Relaxed point defects in NbN (P63/mmc)

Each is one defect in a periodic cell, named by the atoms that it adds and removes. Nearby atoms may have rearranged, and its site needn't be the most stable one. Unless it was free, the lattice is the bulk crystal's, which may come from another functional.

One interstitial H atom (HN16Nb16), relaxed in r2SCAN with the lattice free:
33
Lattice="0 -5.1588 -5.6046 0 -5.1588 5.6046 -5.9454 5.1588 0" pbc="T T T"
Nb -2.92 -3.389 -4.256
Nb -4.458 -0.833 -4.256
N -1.485 -2.556 -2.859
N -5.943 0.019 -2.857
N -4.458 -2.546 -2.849
Nb -4.458 -4.277 -1.451
Nb -1.485 -4.281 -1.454
Nb -5.945 -1.694 -1.454
Nb -2.971 -1.694 -1.454
Nb -4.458 0.881 -1.456
Nb -5.945 3.465 -1.453
N -2.973 -5.139 -0.05
N -0.007 -5.143 -0.058
N -2.963 0.016 -0.058
N -4.458 2.613 -0.058
N -1.485 -7.715 -0.048
N -4.458 -2.56 -0.049
N -1.486 -2.556 -0.048
Nb -1.486 -5.997 1.349
Nb -5.942 -3.426 1.349
Nb -2.974 -3.426 1.349
Nb -0.05 -3.389 1.349
Nb -4.458 -0.899 1.349
Nb -1.485 -0.838 1.349
H -4.458 0.879 1.349
N -2.973 -5.139 2.748
N -4.458 -2.56 2.747
N -1.486 -2.556 2.745
N -0.007 -5.143 2.756
N -2.963 0.016 2.756
Nb -1.485 -4.281 4.151
Nb -2.971 -1.694 4.151
N -5.943 0.019 5.554

One interstitial O atom (N36Nb36O), relaxed in r2SCAN with the lattice free:
73
Lattice="4.4785 7.757 0 4.4785 -7.757 0 0 0 -11.1957" pbc="T T T"
Nb 4.48 -6.037 -9.794
Nb 2.972 -3.448 -9.816
Nb 5.988 -3.448 -9.816
Nb 1.489 -0.88 -9.816
Nb 4.48 -0.865 -9.814
Nb 7.471 -0.88 -9.816
Nb 2.997 1.732 -9.816
Nb 5.963 1.732 -9.816
Nb 4.48 4.306 -9.805
N 1.582 2.633 -8.464
N 7.378 2.633 -8.464
N 4.48 7.652 -8.464
N 4.48 -2.566 -8.413
N 3.008 -0.015 -8.413
N 5.953 -0.015 -8.413
N 4.48 2.592 -8.402
N 2.996 5.163 -8.402
N 5.964 5.163 -8.402
O 4.48 -6.037 -6.998
Nb 4.48 -4.16 -6.998
Nb 2.987 -1.727 -6.998
Nb 5.973 -1.727 -6.998
Nb 1.627 0.782 -6.998
Nb 7.333 0.782 -6.998
Nb 4.48 0.858 -6.998
Nb 3.003 3.453 -6.998
Nb 5.957 3.453 -6.998
Nb 4.48 6.011 -6.998
N 4.48 -2.566 -5.582
N 3.008 -0.015 -5.582
N 5.953 -0.015 -5.582
N 4.48 2.592 -5.593
N 2.996 5.163 -5.593
N 5.964 5.163 -5.593
N 1.582 2.633 -5.531
N 7.378 2.633 -5.531
N 4.48 7.652 -5.531
Nb 4.48 -6.037 -4.201
Nb 2.972 -3.448 -4.179
Nb 5.988 -3.448 -4.179
Nb 1.489 -0.88 -4.179
Nb 4.48 -0.865 -4.181
Nb 7.471 -0.88 -4.179
Nb 2.997 1.732 -4.179
Nb 5.963 1.732 -4.179
Nb 4.48 4.306 -4.19
N 2.988 -5.175 -2.793
N 4.48 -2.587 -2.792
N 0.002 -0.003 -2.793
N 2.989 -0.004 -2.792
N 5.971 -0.004 -2.792
N 1.494 2.582 -2.793
N 4.48 2.586 -2.789
N 2.99 5.166 -2.789
N 5.97 5.166 -2.789
Nb 4.48 -4.313 -1.4
Nb 2.989 -1.726 -1.4
Nb 5.971 -1.726 -1.4
Nb 1.494 0.859 -1.4
Nb 4.48 0.857 -1.4
Nb 7.466 0.859 -1.4
Nb 2.987 3.444 -1.4
Nb 5.974 3.444 -1.4
Nb 4.48 6.03 -1.4
N 2.988 -5.175 -0.007
N 4.48 -2.587 -0.008
N 0.002 -0.003 -0.007
N 2.989 -0.004 -0.008
N 5.971 -0.004 -0.008
N 1.494 2.582 -0.007
N 4.48 2.586 -0.01
N 2.99 5.166 -0.01
N 5.97 5.166 -0.01

One interstitial F atom (FN36Nb36), relaxed in r2SCAN with the lattice free:
73
Lattice="4.4798 7.7592 0 4.4798 -7.7592 0 0 0 -11.195" pbc="T T T"
N 4.5 -2.586 -11.189
N 7.465 -2.586 -11.189
N 5.983 -0.018 -11.189
Nb 4.307 -5.936 -9.786
Nb 2.996 -3.454 -9.786
Nb 5.983 -3.435 -9.786
Nb 1.503 -1.078 -9.786
Nb 4.506 -0.878 -9.786
Nb 7.459 -0.878 -9.786
F 1.503 0.856 -9.786
Nb 5.983 1.718 -9.786
Nb 3.178 1.824 -9.786
Nb 4.489 4.305 -9.786
N 4.5 -2.586 -8.382
N 7.465 -2.586 -8.382
N 5.983 -0.018 -8.382
N 4.515 2.595 -8.371
N 7.45 2.595 -8.371
N 5.983 5.137 -8.371
N 5.983 -5.109 -8.341
N 3.057 -0.041 -8.341
N 8.909 -0.041 -8.341
Nb 4.495 -4.305 -6.972
Nb 3.009 -1.732 -6.972
Nb 5.983 -1.73 -6.98
Nb 4.497 0.846 -6.972
Nb 7.468 0.846 -6.972
Nb 1.503 0.856 -6.985
Nb 5.983 3.443 -6.968
Nb 2.991 3.455 -6.972
Nb 4.477 6.028 -6.972
N 2.996 -5.179 -5.581
N 1.503 -2.592 -5.581
N 4.493 -2.59 -5.58
N 0.01 -0.006 -5.584
N 2.996 -0.006 -5.584
N 5.983 -0.01 -5.58
N 1.503 2.581 -5.584
N 4.49 2.581 -5.581
N 2.992 5.169 -5.58
Nb 4.49 -6.041 -4.188
Nb 2.995 -3.455 -4.188
Nb 5.983 -3.455 -4.188
Nb 1.503 -0.867 -4.188
Nb 4.489 -0.868 -4.188
Nb 7.477 -0.868 -4.188
Nb 2.996 1.718 -4.188
Nb 5.983 1.719 -4.188
Nb 4.49 4.304 -4.188
N 2.996 -5.179 -2.795
N 1.503 -2.592 -2.795
N 4.493 -2.59 -2.796
N 0.01 -0.006 -2.793
N 2.996 -0.006 -2.793
N 5.983 -0.01 -2.796
N 1.503 2.581 -2.793
N 4.49 2.581 -2.795
N 2.992 5.169 -2.796
Nb 4.495 -4.305 -1.405
Nb 3.009 -1.732 -1.405
Nb 5.983 -1.73 -1.397
Nb 4.497 0.846 -1.405
Nb 7.468 0.846 -1.405
Nb 1.503 0.856 -1.392
Nb 5.983 3.443 -1.409
Nb 2.991 3.455 -1.405
Nb 4.477 6.028 -1.405
N 5.983 -5.109 -0.036
N 3.057 -0.041 -0.036
N 8.909 -0.041 -0.036
N 4.515 2.595 -0.005
N 7.45 2.595 -0.005
N 5.983 5.137 -0.005

One interstitial C atom (CN36Nb36), relaxed in r2SCAN with the lattice free:
73
Lattice="4.4977 7.7405 0.0291 4.4977 -7.7404 -0.0291 0 -0.042 -11.1751" pbc="T T T"
Nb 1.371 -0.968 -9.886
Nb 4.609 -0.964 -9.887
Nb 4.474 -6.053 -9.803
Nb 2.984 -3.481 -9.804
Nb 5.993 -3.503 -9.803
Nb 7.487 -0.906 -9.804
Nb 2.976 1.677 -9.77
Nb 5.998 1.689 -9.775
Nb 4.473 4.234 -9.776
N 5.954 -5.158 -8.391
N 4.505 -2.613 -8.416
N 7.484 -2.618 -8.398
C 2.367 -0.026 -8.391
N 3.683 -0.026 -8.391
N 6.08 -0.026 -8.391
N 8.891 -0.026 -8.391
N 4.505 2.562 -8.366
N 7.484 2.567 -8.384
N 5.954 5.107 -8.39
Nb 4.473 -4.285 -7.005
Nb 2.976 -1.728 -7.011
Nb 5.998 -1.74 -7.006
Nb 7.487 0.855 -6.978
Nb 2.984 3.43 -6.977
Nb 5.993 3.452 -6.978
Nb 4.474 6.002 -6.978
Nb 1.371 0.917 -6.895
Nb 4.609 0.913 -6.894
N 2.987 -5.153 -5.601
N 5.98 -5.117 -5.582
N 1.488 -2.573 -5.612
N 4.49 -2.572 -5.607
N 7.486 -2.585 -5.61
N 2.987 0.002 -5.595
N 6.017 -0.021 -5.568
N 8.947 -0.027 -5.566
N 4.495 2.615 -5.556
Nb 4.481 -6.013 -4.207
Nb 2.989 -3.436 -4.218
Nb 5.986 -3.434 -4.207
Nb 1.489 -0.856 -4.206
Nb 4.486 -0.856 -4.205
Nb 7.485 -0.867 -4.193
Nb 2.987 1.725 -4.183
Nb 5.992 1.727 -4.176
Nb 4.488 4.304 -4.181
N 2.989 -5.156 -2.821
N 5.987 -5.164 -2.815
N 4.485 -2.585 -2.819
N 7.487 -2.593 -2.814
N 2.987 -0.005 -2.803
N 5.982 -0.005 -2.803
N 8.987 -0.005 -2.803
N 4.485 2.576 -2.787
N 5.987 5.155 -2.791
Nb 4.488 -4.314 -1.425
Nb 2.987 -1.734 -1.423
Nb 5.992 -1.736 -1.43
Nb 1.489 0.847 -1.4
Nb 4.486 0.847 -1.401
Nb 7.485 0.858 -1.413
Nb 2.989 3.426 -1.388
Nb 5.986 3.425 -1.399
Nb 4.481 6.004 -1.399
N 4.495 -2.624 -0.051
N 5.986 -5.176 -0.023
N 7.485 -2.597 -0.034
N 2.987 -0.011 -0.011
N 6.017 0.012 -0.038
N 8.947 0.018 -0.04
N 4.49 2.563 0.001
N 7.486 2.576 0.003
N 5.98 5.108 -0.024

One interstitial B atom (BN36Nb36), relaxed in r2SCAN with the lattice free:
73
Lattice="4.4576 7.721 -0.0002 4.4578 -7.7209 0.0002 0 -0.0003 -11.2853" pbc="T T T"
N 4.455 2.556 -11.266
N 7.435 2.556 -11.266
N 5.945 5.137 -11.266
B 1.487 0.843 -11.012
Nb 2.977 -3.445 -9.872
Nb 5.945 -3.44 -9.875
Nb 4.466 -0.877 -9.875
Nb 7.425 -0.877 -9.875
Nb 5.945 1.696 -9.872
Nb 4.456 4.276 -9.872
Nb 4.364 -5.965 -9.76
Nb 1.487 -0.983 -9.76
Nb 3.069 1.756 -9.76
N 4.466 -2.585 -8.47
N 5.945 -0.023 -8.47
N 2.967 5.136 -8.471
N 2.984 -0.021 -8.44
N 1.487 2.571 -8.44
N 4.498 2.581 -8.434
N 7.392 2.581 -8.434
N 5.945 5.088 -8.434
N 4.448 7.7 -8.44
Nb 5.945 -1.731 -7.063
Nb 4.459 -4.3 -7.045
Nb 2.977 -1.733 -7.045
Nb 1.487 0.843 -7.046
Nb 4.463 0.841 -7.045
Nb 7.427 0.841 -7.045
Nb 2.974 3.42 -7.045
Nb 5.945 3.417 -7.029
Nb 4.456 5.988 -7.045
N 2.977 -0.017 -5.658
N 1.487 2.563 -5.658
N 4.456 7.704 -5.658
N 4.462 -2.587 -5.65
N 5.945 -0.018 -5.65
N 4.467 2.563 -5.639
N 7.423 2.563 -5.639
N 2.971 5.134 -5.65
N 5.945 5.124 -5.639
Nb 4.45 -6.015 -4.27
Nb 5.945 -3.437 -4.254
Nb 1.487 -0.884 -4.27
Nb 4.467 -0.878 -4.254
Nb 7.423 -0.878 -4.254
Nb 2.983 1.706 -4.27
Nb 2.972 -3.448 -4.23
Nb 5.945 1.703 -4.23
Nb 4.461 4.273 -4.23
N 5.945 -5.102 -2.892
N 3.025 -0.045 -2.892
N 8.865 -0.045 -2.892
N 4.462 -2.587 -2.821
N 5.945 -0.018 -2.821
N 4.461 2.56 -2.823
N 7.43 2.56 -2.823
N 2.97 5.134 -2.821
N 5.945 5.131 -2.823
Nb 1.487 0.843 -1.782
Nb 4.444 -4.303 -1.42
Nb 2.967 -1.744 -1.42
Nb 5.945 -1.731 -1.416
Nb 4.468 0.856 -1.42
Nb 7.423 0.856 -1.42
Nb 2.989 3.418 -1.421
Nb 5.945 3.417 -1.4
Nb 4.466 5.977 -1.421
N 4.463 -2.586 -0.001
N 5.945 -0.019 -0.001
N 0.173 0.084 -0.044
N 2.802 0.084 -0.044
N 1.487 2.361 -0.044
N 2.969 5.135 -0.001
